Relaxed structures from a DFT study of the etch step (*N)3Si(NH2) + HF(g) → (*N)2SiF(NH2) + *NH (HF breaking the Si-N back bond, with a neighbouring group of the surface as the proton's relay) on amorphous Si3N4 with 4.3 NH2 and 4.3 NH per nm²

They can include metastable forms, forms that only their symmetry keeps from distorting, and reference structures, such as a clean host or a free molecule. Many lattices were held, and may come from another functional. Learned potentials proposed many of the starting structures, and made any amorphous part.

A slab (1 F, 29 H, 46 N and 31 Si atoms), relaxed in r2SCAN+rVV10 with the first 39 atoms held:
107
Lattice="10.7284 0 0 0.5929 10.8538 0 0 0 22.5" pbc="T T F"
H 2.188 4.547 6
H 5.754 2.33 6.18
H 10.494 4.261 6.169
H 3.997 7.335 6.398
H 6.981 8.052 6.418
H 3.483 2.948 6.589
H 6.258 10.457 6.727
H 5.228 4.859 6.786
Si 1.007 4.577 6.898
H 1.956 8.568 7.009
H 10.335 1.802 7.179
N 3.734 6.919 7.282
Si 5.192 1.868 7.478
N 3.711 2.662 7.536
N 8.811 6.255 7.483
H 2.967 10.382 7.474
N 5.474 0.144 7.553
H 8.732 0.884 7.606
H 11.187 8.916 7.608
N 0.959 6.191 7.706
Si 7.428 7.49 7.714
N 8.138 0.096 7.828
Si 4.791 5.75 7.882
Si 2.231 7.385 7.867
N 10.335 8.554 8.019
N 1.193 3.546 8.275
Si 10.277 6.88 8.401
N 3.258 10.443 8.433
Si 10.619 2.415 8.501
N 6.178 6.616 8.522
Si 6.697 0.455 8.707
N 6.376 2.136 8.839
Si 2.889 3.427 8.774
Si 9.291 9.658 8.783
Si 8.696 4.95 8.914
N 7.897 8.588 8.904
N 9.094 3.269 8.985
N 3.942 4.813 9.137
N 2.371 7.853 9.543
N 0.547 1.12 9.536
Si 2.265 0.792 9.616
Si 3.498 9.255 9.621
Si 7.498 3.03 9.821
N 9.769 6.002 9.79
N 7.273 4.737 9.894
N 3.053 2.27 10.025
N 4.996 8.624 9.998
Si 6.655 8.92 10.046
Si 6.45 6.204 10.216
N 7.111 10.535 10.346
N 9.654 10.535 10.304
Si 3.962 5.101 10.814
N 3.441 10.552 10.8
Si 10.549 0.25 10.872
Si 1.98 7.073 11.125
N 7.064 7.592 11.108
N 5.048 6.286 11.249
N 7.767 2.411 11.423
N 2.385 5.379 11.403
Si 10.057 5.663 11.434
Si 8.444 10.362 11.506
Si 3.668 2.457 11.631
N 4.694 3.777 11.57
Si 4.724 7.948 11.613
N 0.984 9.661 11.574
N 10.355 4.048 11.662
N 0.396 7.019 11.758
Si 9.464 2.755 12.113
N 4.749 1.26 12.228
N 10.524 1.339 12.241
N 3.059 8.009 12.155
Si 4.385 10.703 12.254
Si 10.659 8.553 12.386
N 8.992 8.901 12.359
Si 6.448 1.765 12.49
H 4.927 4.104 12.505
Si 7.962 7.549 12.541
N 8.754 6.055 12.564
N 5.271 9.282 12.592
N 2.333 2.769 12.739
Si 2.148 9.385 12.818
N 7.381 0.396 12.904
Si 2.1 4.491 12.897
Si 1.295 1.45 13.203
N 2.345 0.008 13.29
H 5.827 9.137 13.43
H 9.079 5.807 13.493
H 6.612 3.817 13.655
H 7.833 10.664 13.715
N 6.326 2.862 13.845
H 3.533 6.075 13.828
N 9.099 2.967 13.938
F 0.85 4.798 13.879
N 3.403 5.07 13.924
N 0.874 8.804 13.857
H 9.021 3.962 14.125
N 7.114 7.737 14.055
H 8.238 2.526 14.282
H 5.412 2.893 14.282
H 9.951 2.606 14.449
H 6.531 6.969 14.368
H 1.019 8.052 14.519
N 0.704 1.76 14.824
H 7.696 8.048 14.823
H 3.276 4.866 14.91
H 0.376 0.892 15.242
H 1.409 2.146 15.441

A slab (1 F, 29 H, 46 N and 31 Si atoms), relaxed in r2SCAN+rVV10 with the first 39 atoms held:
107
Lattice="10.7284 0 0 0.5929 10.8538 0 0 0 22.5" pbc="T T F"
H 2.188 4.547 6
H 5.754 2.33 6.18
H 10.494 4.261 6.169
H 3.997 7.335 6.398
H 6.981 8.052 6.418
H 3.483 2.948 6.589
H 6.258 10.457 6.727
H 5.228 4.859 6.786
Si 1.007 4.577 6.898
H 1.956 8.568 7.009
H 10.335 1.802 7.179
N 3.734 6.919 7.282
Si 5.192 1.868 7.478
N 3.711 2.662 7.536
N 8.811 6.255 7.483
H 2.967 10.382 7.474
N 5.474 0.144 7.553
H 8.732 0.884 7.606
H 11.187 8.916 7.608
N 0.959 6.191 7.706
Si 7.428 7.49 7.714
N 8.138 0.096 7.828
Si 4.791 5.75 7.882
Si 2.231 7.385 7.867
N 10.335 8.554 8.019
N 1.193 3.546 8.275
Si 10.277 6.88 8.401
N 3.258 10.443 8.433
Si 10.619 2.415 8.501
N 6.178 6.616 8.522
Si 6.697 0.455 8.707
N 6.376 2.136 8.839
Si 2.889 3.427 8.774
Si 9.291 9.658 8.783
Si 8.696 4.95 8.914
N 7.897 8.588 8.904
N 9.094 3.269 8.985
N 3.942 4.813 9.137
N 2.371 7.853 9.543
Si 2.259 0.79 9.622
N 0.54 1.141 9.558
Si 3.496 9.258 9.626
Si 7.487 3.028 9.844
N 9.807 5.978 9.778
N 7.281 4.742 9.9
N 3.036 2.278 10.03
N 4.993 8.626 9.997
Si 6.65 8.922 10.045
Si 6.452 6.212 10.218
N 7.112 10.532 10.345
N 9.653 10.526 10.315
Si 3.974 5.105 10.815
N 3.434 10.553 10.803
Si 10.531 0.275 10.904
H 0.243 3.681 10.93
Si 1.994 7.087 11.133
N 7.06 7.6 11.106
N 5.049 6.294 11.253
N 7.733 2.408 11.448
N 2.403 5.383 11.431
Si 10.052 5.734 11.437
N 4.711 3.775 11.539
Si 8.436 10.332 11.514
Si 3.685 2.461 11.628
N 10.29 4.033 11.595
Si 4.726 7.96 11.619
N 0.97 9.691 11.612
N 0.403 7.048 11.737
N 4.749 1.256 12.214
N 3.058 8.029 12.158
N 10.516 1.397 12.251
Si 9.351 2.737 12.256
Si 4.375 10.712 12.264
H 5.11 4.05 12.432
Si 10.66 8.562 12.417
N 8.984 8.86 12.373
Si 6.436 1.742 12.549
N 8.783 6.037 12.542
Si 7.953 7.504 12.55
N 5.27 9.291 12.597
N 2.355 2.796 12.738
Si 2.143 9.408 12.846
N 7.39 0.369 12.905
Si 2.225 4.518 12.957
Si 1.285 1.494 13.246
H 8.603 5.302 13.223
N 2.342 0.036 13.295
H 5.827 9.149 13.434
H 7.914 10.673 13.75
F 0.895 4.878 13.778
N 6.201 2.77 13.9
N 8.991 3.268 13.862
H 3.623 6.089 13.925
N 0.882 8.794 13.874
N 3.496 5.082 13.994
N 7.038 7.628 14.025
H 6.825 3.54 14.095
H 5.263 2.936 14.232
H 6.39 6.867 14.208
H 9.864 3.475 14.343
H 8.49 2.596 14.434
H 1.017 8.056 14.553
N 0.743 1.858 14.839
H 7.622 7.743 14.846
H 3.38 4.841 14.972
H 10.702 1.274 15.145
H 1.475 1.804 15.538

A slab (1 F, 29 H, 46 N and 31 Si atoms), relaxed in r2SCAN+rVV10 with the first 39 atoms held:
107
Lattice="10.7284 0 0 0.5929 10.8538 0 0 0 22.5" pbc="T T F"
H 2.188 4.547 6
H 5.754 2.33 6.18
H 10.494 4.261 6.169
H 3.997 7.335 6.398
H 6.981 8.052 6.418
H 3.483 2.948 6.589
H 6.258 10.457 6.727
H 5.228 4.859 6.786
Si 1.007 4.577 6.898
H 1.956 8.568 7.009
H 10.335 1.802 7.179
N 3.734 6.919 7.282
Si 5.192 1.868 7.478
N 3.711 2.662 7.536
N 8.811 6.255 7.483
H 2.967 10.382 7.474
N 5.474 0.144 7.553
H 8.732 0.884 7.606
H 11.187 8.916 7.608
N 0.959 6.191 7.706
Si 7.428 7.49 7.714
N 8.138 0.096 7.828
Si 4.791 5.75 7.882
Si 2.231 7.385 7.867
N 10.335 8.554 8.019
N 1.193 3.546 8.275
Si 10.277 6.88 8.401
N 3.258 10.443 8.433
Si 10.619 2.415 8.501
N 6.178 6.616 8.522
Si 6.697 0.455 8.707
N 6.376 2.136 8.839
Si 2.889 3.427 8.774
Si 9.291 9.658 8.783
Si 8.696 4.95 8.914
N 7.897 8.588 8.904
N 9.094 3.269 8.985
N 3.942 4.813 9.137
N 2.371 7.853 9.543
Si 2.264 0.794 9.617
N 0.541 1.141 9.569
Si 3.485 9.261 9.628
Si 7.497 3.028 9.844
N 9.797 5.97 9.784
N 7.276 4.741 9.897
N 3.091 2.254 9.986
N 4.979 8.625 9.995
Si 6.638 8.918 10.039
Si 6.423 6.199 10.215
N 7.101 10.53 10.344
N 9.644 10.526 10.317
Si 3.921 5.091 10.826
N 3.426 10.557 10.809
Si 10.526 0.268 10.901
Si 1.963 7.061 11.103
N 7.031 7.59 11.099
N 5.011 6.282 11.248
N 2.296 5.337 11.28
Si 10.029 5.747 11.44
N 7.793 2.459 11.468
Si 8.423 10.341 11.511
Si 3.665 2.444 11.609
N 4.641 3.789 11.596
Si 4.702 7.942 11.61
N 0.962 9.677 11.606
N 10.509 4.111 11.786
N 11.109 7.047 11.763
N 3.035 7.986 12.141
N 4.744 1.264 12.235
N 10.49 1.352 12.286
Si 9.439 2.769 12.277
Si 4.384 10.701 12.263
Si 1.431 4.234 12.366
Si 10.635 8.573 12.421
N 8.959 8.86 12.369
N 2.213 2.69 12.534
H 5.095 4.003 12.481
N 8.734 6.032 12.519
Si 7.915 7.512 12.543
Si 6.45 1.775 12.565
N 5.262 9.271 12.586
Si 2.143 9.355 12.83
N 7.39 0.388 12.902
Si 1.304 1.385 13.214
H 8.516 5.302 13.187
N 2.943 10.813 13.313
H 5.77 9.113 13.452
H 7.874 10.674 13.732
N 6.181 2.86 13.851
N 9.069 3.238 13.911
N 0.86 8.807 13.874
N 1.33 4.79 14.005
N 7.028 7.638 14.031
H 1.071 5.762 14.132
H 6.931 3.413 14.238
H 6.372 6.892 14.24
H 9.825 3.785 14.318
H 5.364 2.764 14.443
H 8.767 2.512 14.55
H 2.136 4.567 14.584
H 0.972 8.124 14.611
H 7.612 7.785 14.845
N 1.086 1.731 14.917
H 0.409 2.446 15.155
H 2.479 2.372 15.318
H 0.895 0.893 15.458
F 3.32 2.862 15.523

A slab (1 F, 29 H, 46 N and 31 Si atoms), relaxed in r2SCAN+rVV10 with the first 39 atoms held:
107
Lattice="10.7284 0 0 0.5929 10.8538 0 0 0 22.5" pbc="T T F"
H 2.188 4.547 6
H 5.754 2.33 6.18
H 10.494 4.261 6.169
H 3.997 7.335 6.398
H 6.981 8.052 6.418
H 3.483 2.948 6.589
H 6.258 10.457 6.727
H 5.228 4.859 6.786
Si 1.007 4.577 6.898
H 1.956 8.568 7.009
H 10.335 1.802 7.179
N 3.734 6.919 7.282
Si 5.192 1.868 7.478
N 3.711 2.662 7.536
N 8.811 6.255 7.483
H 2.967 10.382 7.474
N 5.474 0.144 7.553
H 8.732 0.884 7.606
H 11.187 8.916 7.608
N 0.959 6.191 7.706
Si 7.428 7.49 7.714
N 8.138 0.096 7.828
Si 4.791 5.75 7.882
Si 2.231 7.385 7.867
N 10.335 8.554 8.019
N 1.193 3.546 8.275
Si 10.277 6.88 8.401
N 3.258 10.443 8.433
Si 10.619 2.415 8.501
N 6.178 6.616 8.522
Si 6.697 0.455 8.707
N 6.376 2.136 8.839
Si 2.889 3.427 8.774
Si 9.291 9.658 8.783
Si 8.696 4.95 8.914
N 7.897 8.588 8.904
N 9.094 3.269 8.985
N 3.942 4.813 9.137
N 2.371 7.853 9.543
Si 2.263 0.795 9.616
N 0.541 1.138 9.559
Si 3.486 9.261 9.628
Si 7.498 3.026 9.84
N 9.803 5.962 9.788
N 7.283 4.744 9.913
N 3.079 2.26 9.994
N 4.981 8.623 9.997
Si 6.64 8.914 10.041
Si 6.413 6.198 10.209
N 7.102 10.528 10.343
N 9.646 10.523 10.313
Si 3.91 5.1 10.826
N 3.432 10.559 10.804
Si 10.529 0.265 10.894
Si 1.959 7.073 11.108
N 7.047 7.573 11.088
N 5.008 6.287 11.248
N 2.283 5.349 11.267
Si 10.061 5.745 11.444
N 7.791 2.455 11.457
Si 8.426 10.346 11.508
Si 3.652 2.448 11.62
N 4.625 3.796 11.598
Si 4.687 7.947 11.613
N 0.975 9.68 11.598
N 10.527 4.113 11.82
N 11.105 7.062 11.772
N 3.031 7.998 12.144
N 4.746 1.269 12.232
N 10.485 1.349 12.267
Si 9.445 2.765 12.277
Si 4.384 10.705 12.256
Si 1.47 4.259 12.408
Si 10.642 8.594 12.431
N 8.961 8.865 12.367
Si 6.45 1.774 12.547
H 5.069 4.021 12.486
Si 7.905 7.537 12.538
N 2.223 2.688 12.576
N 8.794 6.058 12.596
N 5.274 9.275 12.576
Si 2.144 9.372 12.846
N 7.388 0.389 12.901
H 8.267 5.239 12.899
Si 1.274 1.392 13.232
N 2.957 10.83 13.311
H 5.756 9.127 13.459
H 7.857 10.665 13.722
N 6.185 2.877 13.827
N 8.997 3.203 13.895
N 0.856 8.841 13.874
N 1.603 4.939 13.974
H 9.504 6.251 14.025
N 7.007 7.627 14.019
H 6.243 6.968 14.133
H 6.941 3.414 14.226
H 1.158 5.828 14.167
H 8.645 2.43 14.45
H 5.381 2.764 14.425
H 9.784 3.603 14.398
H 0.897 8.188 14.643
H 1.422 4.296 14.736
N 0.786 1.797 14.837
H 7.612 7.544 14.832
F 9.85 6.502 14.916
H 10.697 1.289 15.155
H 1.522 1.646 15.519

A slab (1 F, 29 H, 46 N and 31 Si atoms), relaxed in r2SCAN+rVV10 with the first 39 atoms held:
107
Lattice="10.7284 0 0 0.5929 10.8538 0 0 0 22.5" pbc="T T F"
H 2.188 4.547 6
H 5.754 2.33 6.18
H 10.494 4.261 6.169
H 3.997 7.335 6.398
H 6.981 8.052 6.418
H 3.483 2.948 6.589
H 6.258 10.457 6.727
H 5.228 4.859 6.786
Si 1.007 4.577 6.898
H 1.956 8.568 7.009
H 10.335 1.802 7.179
N 3.734 6.919 7.282
Si 5.192 1.868 7.478
N 3.711 2.662 7.536
N 8.811 6.255 7.483
H 2.967 10.382 7.474
N 5.474 0.144 7.553
H 8.732 0.884 7.606
H 11.187 8.916 7.608
N 0.959 6.191 7.706
Si 7.428 7.49 7.714
N 8.138 0.096 7.828
Si 4.791 5.75 7.882
Si 2.231 7.385 7.867
N 10.335 8.554 8.019
N 1.193 3.546 8.275
Si 10.277 6.88 8.401
N 3.258 10.443 8.433
Si 10.619 2.415 8.501
N 6.178 6.616 8.522
Si 6.697 0.455 8.707
N 6.376 2.136 8.839
Si 2.889 3.427 8.774
Si 9.291 9.658 8.783
Si 8.696 4.95 8.914
N 7.897 8.588 8.904
N 9.094 3.269 8.985
N 3.942 4.813 9.137
N 2.371 7.853 9.543
Si 2.265 0.796 9.616
N 0.544 1.137 9.554
Si 3.484 9.263 9.63
Si 7.5 3.025 9.843
N 9.799 5.965 9.784
N 7.285 4.745 9.916
N 3.087 2.258 9.991
N 4.979 8.624 9.996
Si 6.637 8.918 10.038
Si 6.412 6.198 10.208
N 7.104 10.53 10.343
N 9.651 10.524 10.313
Si 3.914 5.092 10.828
N 3.431 10.562 10.808
Si 10.537 0.267 10.897
Si 1.959 7.066 11.111
N 7.04 7.576 11.086
N 5.008 6.285 11.248
N 2.291 5.34 11.288
Si 10.05 5.749 11.435
N 7.798 2.457 11.461
Si 8.43 10.345 11.507
Si 3.658 2.446 11.618
N 4.639 3.791 11.596
Si 4.687 7.947 11.611
N 0.974 9.674 11.598
N 10.507 4.12 11.81
N 11.099 7.056 11.768
N 3.031 7.989 12.147
N 4.746 1.268 12.242
N 10.51 1.353 12.263
Si 9.455 2.747 12.29
Si 4.379 10.706 12.266
Si 1.434 4.235 12.392
Si 10.642 8.589 12.43
N 8.963 8.862 12.364
H 5.104 4.002 12.478
Si 7.897 7.547 12.534
Si 6.458 1.772 12.553
N 2.225 2.695 12.562
N 8.774 6.054 12.587
N 5.269 9.274 12.578
H 8.197 5.245 12.816
Si 2.14 9.363 12.847
N 7.392 0.384 12.898
Si 1.294 1.391 13.271
N 2.95 10.815 13.324
H 5.761 9.127 13.455
H 7.913 10.681 13.739
N 6.223 2.902 13.821
N 9.065 3.15 13.931
N 0.857 8.82 13.871
N 1.349 4.779 14.027
H 9.425 6.234 13.987
N 7.004 7.632 14.017
H 6.255 6.957 14.137
H 7.07 3.287 14.23
H 9.761 3.773 14.333
H 0.828 5.615 14.268
H 9.008 2.335 14.536
H 5.502 2.694 14.498
H 2.218 4.754 14.545
H 0.899 8.158 14.632
H 7.613 7.565 14.828
N 0.873 1.69 14.901
F 9.79 6.47 14.888
H 0.852 2.655 15.202
H 1.324 1.098 15.582

A slab (1 F, 29 H, 46 N and 31 Si atoms), relaxed in r2SCAN+rVV10 with the first 39 atoms held:
107
Lattice="10.7284 0 0 0.5929 10.8538 0 0 0 22.5" pbc="T T F"
H 2.188 4.547 6
H 5.754 2.33 6.18
H 10.494 4.261 6.169
H 3.997 7.335 6.398
H 6.981 8.052 6.418
H 3.483 2.948 6.589
H 6.258 10.457 6.727
H 5.228 4.859 6.786
Si 1.007 4.577 6.898
H 1.956 8.568 7.009
H 10.335 1.802 7.179
N 3.734 6.919 7.282
Si 5.192 1.868 7.478
N 3.711 2.662 7.536
N 8.811 6.255 7.483
H 2.967 10.382 7.474
N 5.474 0.144 7.553
H 8.732 0.884 7.606
H 11.187 8.916 7.608
N 0.959 6.191 7.706
Si 7.428 7.49 7.714
N 8.138 0.096 7.828
Si 4.791 5.75 7.882
Si 2.231 7.385 7.867
N 10.335 8.554 8.019
N 1.193 3.546 8.275
Si 10.277 6.88 8.401
N 3.258 10.443 8.433
Si 10.619 2.415 8.501
N 6.178 6.616 8.522
Si 6.697 0.455 8.707
N 6.376 2.136 8.839
Si 2.889 3.427 8.774
Si 9.291 9.658 8.783
Si 8.696 4.95 8.914
N 7.897 8.588 8.904
N 9.094 3.269 8.985
N 3.942 4.813 9.137
N 2.371 7.853 9.543
N 0.544 1.126 9.533
Si 2.269 0.798 9.614
Si 3.483 9.256 9.622
Si 7.499 3.038 9.822
N 9.797 5.954 9.788
N 7.268 4.739 9.881
N 3.057 2.273 10.023
N 4.981 8.622 9.99
Si 6.639 8.914 10.038
Si 6.41 6.19 10.214
N 7.097 10.533 10.341
N 9.639 10.538 10.309
Si 3.858 5.102 10.825
N 3.431 10.554 10.799
Si 10.533 0.272 10.87
Si 1.949 7.029 11.087
N 7.04 7.579 11.092
N 4.999 6.272 11.242
N 2.24 5.324 11.257
Si 10.058 5.747 11.448
N 7.806 2.497 11.456
Si 8.421 10.361 11.506
Si 4.693 7.934 11.599
N 0.967 9.699 11.597
Si 3.593 2.469 11.669
N 4.593 3.811 11.651
N 11.087 7.087 11.729
N 10.532 4.165 11.937
N 3.029 7.978 12.131
N 4.727 1.28 12.235
N 10.51 1.371 12.218
Si 9.489 2.774 12.217
Si 4.382 10.699 12.246
Si 10.636 8.596 12.399
N 8.954 8.9 12.374
Si 6.424 1.799 12.489
N 8.698 6.028 12.502
Si 7.922 7.539 12.531
H 4.786 4.154 12.585
N 5.271 9.27 12.565
N 2.23 2.694 12.709
Si 1.475 4.321 12.779
Si 2.147 9.35 12.812
N 7.366 0.428 12.886
Si 1.276 1.361 13.258
N 2.957 10.8 13.302
H 8.887 5.63 13.414
H 5.741 9.106 13.45
H 2.763 6.274 13.495
H 6.54 3.864 13.621
H 7.8 10.698 13.696
N 6.326 2.899 13.846
N 2.325 5.425 13.82
N 0.866 8.793 13.862
N 9.082 2.82 14.023
N 7.082 7.681 14.048
H 8.092 2.639 14.262
F 0.638 3.865 14.255
H 6.483 6.923 14.35
H 5.452 2.865 14.359
H 9.386 3.709 14.413
H 9.75 2.123 14.475
H 1.004 8.004 14.483
H 2.112 5.434 14.806
H 7.648 7.997 14.825
N 0.582 1.375 14.87
H 0.623 0.439 15.262
H 1.025 2.028 15.505

A slab (1 F, 29 H, 46 N and 31 Si atoms), relaxed in r2SCAN+rVV10 with the first 39 atoms held:
107
Lattice="10.7284 0 0 0.5929 10.8538 0 0 0 22.5" pbc="T T F"
H 2.188 4.547 6
H 5.754 2.33 6.18
H 10.494 4.261 6.169
H 3.997 7.335 6.398
H 6.981 8.052 6.418
H 3.483 2.948 6.589
H 6.258 10.457 6.727
H 5.228 4.859 6.786
Si 1.007 4.577 6.898
H 1.956 8.568 7.009
H 10.335 1.802 7.179
N 3.734 6.919 7.282
Si 5.192 1.868 7.478
N 3.711 2.662 7.536
N 8.811 6.255 7.483
H 2.967 10.382 7.474
N 5.474 0.144 7.553
H 8.732 0.884 7.606
H 11.187 8.916 7.608
N 0.959 6.191 7.706
Si 7.428 7.49 7.714
N 8.138 0.096 7.828
Si 4.791 5.75 7.882
Si 2.231 7.385 7.867
N 10.335 8.554 8.019
N 1.193 3.546 8.275
Si 10.277 6.88 8.401
N 3.258 10.443 8.433
Si 10.619 2.415 8.501
N 6.178 6.616 8.522
Si 6.697 0.455 8.707
N 6.376 2.136 8.839
Si 2.889 3.427 8.774
Si 9.291 9.658 8.783
Si 8.696 4.95 8.914
N 7.897 8.588 8.904
N 9.094 3.269 8.985
N 3.942 4.813 9.137
N 2.371 7.853 9.543
Si 2.259 0.79 9.619
N 0.539 1.142 9.554
Si 3.496 9.256 9.628
Si 7.486 3.031 9.843
N 9.813 5.962 9.775
N 7.283 4.745 9.903
N 3.037 2.275 10.023
N 4.992 8.623 10.001
Si 6.65 8.919 10.048
Si 6.449 6.215 10.218
N 7.11 10.532 10.345
N 9.649 10.531 10.315
Si 3.971 5.107 10.818
N 3.436 10.556 10.8
Si 10.529 0.28 10.9
H 0.287 3.696 11.02
Si 1.994 7.084 11.133
N 7.073 7.594 11.101
N 5.051 6.294 11.258
N 2.401 5.381 11.436
Si 10.056 5.752 11.435
N 7.737 2.427 11.457
N 4.711 3.771 11.526
Si 8.434 10.333 11.514
Si 3.682 2.46 11.62
Si 4.711 7.957 11.625
N 0.968 9.706 11.614
N 10.332 4.058 11.681
N 0.394 7.071 11.703
N 3.05 8.038 12.146
N 4.748 1.256 12.211
N 10.519 1.402 12.245
Si 9.352 2.733 12.274
Si 4.375 10.71 12.26
H 5.154 4.02 12.404
Si 10.66 8.572 12.411
N 8.983 8.866 12.377
Si 6.432 1.745 12.545
N 8.806 6.054 12.565
Si 7.948 7.513 12.554
N 5.272 9.29 12.593
N 2.348 2.793 12.718
Si 2.141 9.405 12.844
N 7.386 0.375 12.903
Si 2.213 4.521 12.975
Si 1.295 1.493 13.235
H 8.544 5.289 13.182
N 2.343 0.032 13.293
H 5.815 9.153 13.44
H 7.907 10.676 13.746
F 3.545 4.883 13.844
N 6.176 2.793 13.879
N 8.993 3.203 13.902
N 0.884 8.779 13.87
H 10.801 4.99 13.988
N 7.022 7.63 14.02
H 6.777 3.567 14.115
N 1.067 5.11 14.075
H 6.281 6.949 14.154
H 5.25 2.88 14.269
H 8.361 2.573 14.387
H 9.869 3.16 14.431
H 1.044 7.991 14.485
N 0.734 1.841 14.832
H 7.59 7.648 14.859
H 1.364 5.132 15.04
H 0.096 1.129 15.174
H 1.486 1.93 15.507
